Relaxed surfaces of MgCuGa (Imma)

Miller indices refer to the conventional cell with roughly a = 5.2 Å, b = 5.1 Å, c = 7.0 Å. A slab's termination, or an adsorbate's site, needn't be the most stable one. Unless it was free, the lattice is the bulk crystal's, which may come from another functional.

A (101) slab (4 Cu, 4 Ga and 4 Mg atoms), relaxed in RPBE with the first 6 atoms held:
12
Lattice="5.1644 0 0 -2.5538 4.4888 0 0 0 21.314" pbc="T T F"
Cu 0 0 9.867
Ga -1.277 2.244 9.867
Cu 1.305 2.244 9.867
Mg 0.139 4.425 11.447
Ga 0.115 1.435 12.01
Mg 2.701 2.934 12.574
Mg 0.056 1.469 7.365
Ga 2.635 2.973 7.431
Mg 0.064 4.468 8.353
Cu 3.895 0.697 13.948
Cu 0.072 3.003 13.948
Ga 1.367 0.707 14.456

A (101) slab (4 Cu, 4 Ga and 4 Mg atoms), relaxed in RPBE with the first 6 atoms held:
12
Lattice="5.1644 0 0 -2.5538 4.4888 0 0 0 21.314" pbc="T T F"
Mg 0.056 1.469 6.115
Ga 2.635 2.973 6.181
Mg 0.064 4.468 7.103
Cu 0 0 8.617
Ga -1.277 2.244 8.617
Cu 1.305 2.244 8.617
Mg 0.1 4.447 10.213
Ga 0.155 1.412 10.745
Mg 2.654 2.962 11.484
Cu 3.887 0.715 12.703
Cu 0.052 3.001 12.703
Ga 1.363 0.709 13.237

A (101) slab (4 Cu, 4 Ga and 4 Mg atoms), relaxed in RPBE with the first 6 atoms held:
12
Lattice="5.1644 0 0 -2.5538 4.4888 0 0 0 21.314" pbc="T T F"
Ga 1.367 0.707 5.608
Cu 3.895 0.697 6.116
Cu 0.072 3.003 6.116
Mg 2.701 2.934 7.49
Ga 0.115 1.435 8.054
Mg 0.139 4.425 8.617
Cu 1.348 2.238 10.203
Ga 3.884 2.246 10.197
Cu -2.527 4.455 10.203
Mg 0.082 4.458 11.711
Mg 0.073 1.459 12.695
Ga 2.651 2.963 12.652

A (101) slab with H added as an adsorbate (4 Cu, 4 Ga, 1 H and 4 Mg atoms), relaxed in RPBE with the first 6 atoms held:
13
Lattice="5.1644 0 0 -2.5538 4.4888 0 0 0 21.314" pbc="T T F"
Mg 0.056 1.469 6.115
Ga 2.635 2.973 6.181
Mg 0.064 4.468 7.103
Cu 0 0 8.617
Ga -1.277 2.244 8.617
Cu 1.305 2.244 8.617
Mg 0.073 4.463 10.218
Ga 0.13 1.427 10.743
Mg 2.672 2.951 11.528
Cu 3.908 0.708 12.761
Cu 0.068 2.987 12.761
Ga 1.344 0.72 13.202
H 1.498 3.634 13.371

A (101) slab with H added as an adsorbate (4 Cu, 4 Ga, 1 H and 4 Mg atoms), relaxed in RPBE with the first 6 atoms held:
13
Lattice="5.1644 0 0 -2.5538 4.4888 0 0 0 21.314" pbc="T T F"
Ga 1.367 0.707 5.608
Cu 3.895 0.697 6.116
Cu 0.072 3.003 6.116
Mg 2.701 2.934 7.49
Ga 0.115 1.435 8.054
Mg 0.139 4.425 8.617
Ga 3.832 2.251 10.174
Cu 2.608 4.481 10.226
Cu 1.266 2.304 10.39
Mg 2.506 0.036 11.757
Mg -0.09 1.554 12.737
Ga 2.509 3.07 12.678
H 3.958 0.03 13.333

A (101) slab with H added as an adsorbate (4 Cu, 4 Ga, 1 H and 4 Mg atoms), relaxed in RPBE with the first 6 atoms held:
13
Lattice="5.1644 0 0 -2.5538 4.4888 0 0 0 21.314" pbc="T T F"
Mg 0.056 1.469 6.115
Ga 2.635 2.973 6.181
Mg 0.064 4.468 7.103
Cu 0 0 8.617
Ga -1.277 2.244 8.617
Cu 1.305 2.244 8.617
Mg 0.105 4.457 10.208
Ga 0.201 1.392 10.762
Mg 2.604 3.002 11.423
Cu 3.842 0.766 12.653
Cu -0.028 3.033 12.673
Ga 1.378 0.821 13.34
H -1.519 3.323 13.285

A (101) slab with CH3 added as an adsorbate (1 C, 4 Cu, 4 Ga, 3 H and 4 Mg atoms), relaxed in RPBE with the first 6 atoms held:
16
Lattice="5.1644 0 0 -2.5538 4.4888 0 0 0 21.314" pbc="T T F"
Ga 1.367 0.707 5.608
Cu 3.895 0.697 6.116
Cu 0.072 3.003 6.116
Mg 2.701 2.934 7.49
Ga 0.115 1.435 8.054
Mg 0.139 4.425 8.617
Cu 1.362 2.216 10.236
Cu -2.501 4.454 10.236
Ga -1.213 2.207 10.28
Mg 0.06 4.47 11.713
Ga 2.608 2.988 12.5
Mg 0.023 1.488 13.219
C 0.169 1.404 15.36
H 1.082 0.872 15.661
H 4.458 0.877 15.766
H 0.194 2.425 15.766

A (101) slab with CH3 added as an adsorbate (1 C, 4 Cu, 4 Ga, 3 H and 4 Mg atoms), relaxed in RPBE with the first 6 atoms held:
16
Lattice="5.1644 0 0 -2.5538 4.4888 0 0 0 21.314" pbc="T T F"
Mg 0.056 1.469 6.115
Ga 2.635 2.973 6.181
Mg 0.064 4.468 7.103
Cu 0 0 8.617
Ga -1.277 2.244 8.617
Cu 1.305 2.244 8.617
Mg 0.102 4.447 10.119
Ga 0.215 1.379 10.776
Mg 2.585 3.009 11.484
Cu 3.777 0.778 12.55
Cu -0.051 3.074 12.551
Ga 1.367 0.725 13.338
C 0.945 0.945 15.324
H 0.543 1.943 15.538
H 0.215 0.183 15.625
H 1.882 0.797 15.879

A (101) slab with CH3 added as an adsorbate (1 C, 4 Cu, 4 Ga, 3 H and 4 Mg atoms), relaxed in RPBE with the first 6 atoms held:
16
Lattice="5.1644 0 0 -2.5538 4.4888 0 0 0 21.314" pbc="T T F"
Ga 1.367 0.707 5.608
Cu 3.895 0.697 6.116
Cu 0.072 3.003 6.116
Mg 2.701 2.934 7.49
Ga 0.115 1.435 8.054
Mg 0.139 4.425 8.617
Ga 3.807 2.296 10.155
Cu 1.242 2.32 10.38
Cu 5.082 0.044 10.47
Mg 2.489 0.071 11.714
Mg -0.093 1.576 12.794
Ga 2.615 3.117 12.875
C 2.241 4.33 14.677
H 3.788 0.262 14.821
H 0.386 0.602 14.958
H 2.372 3.527 15.418
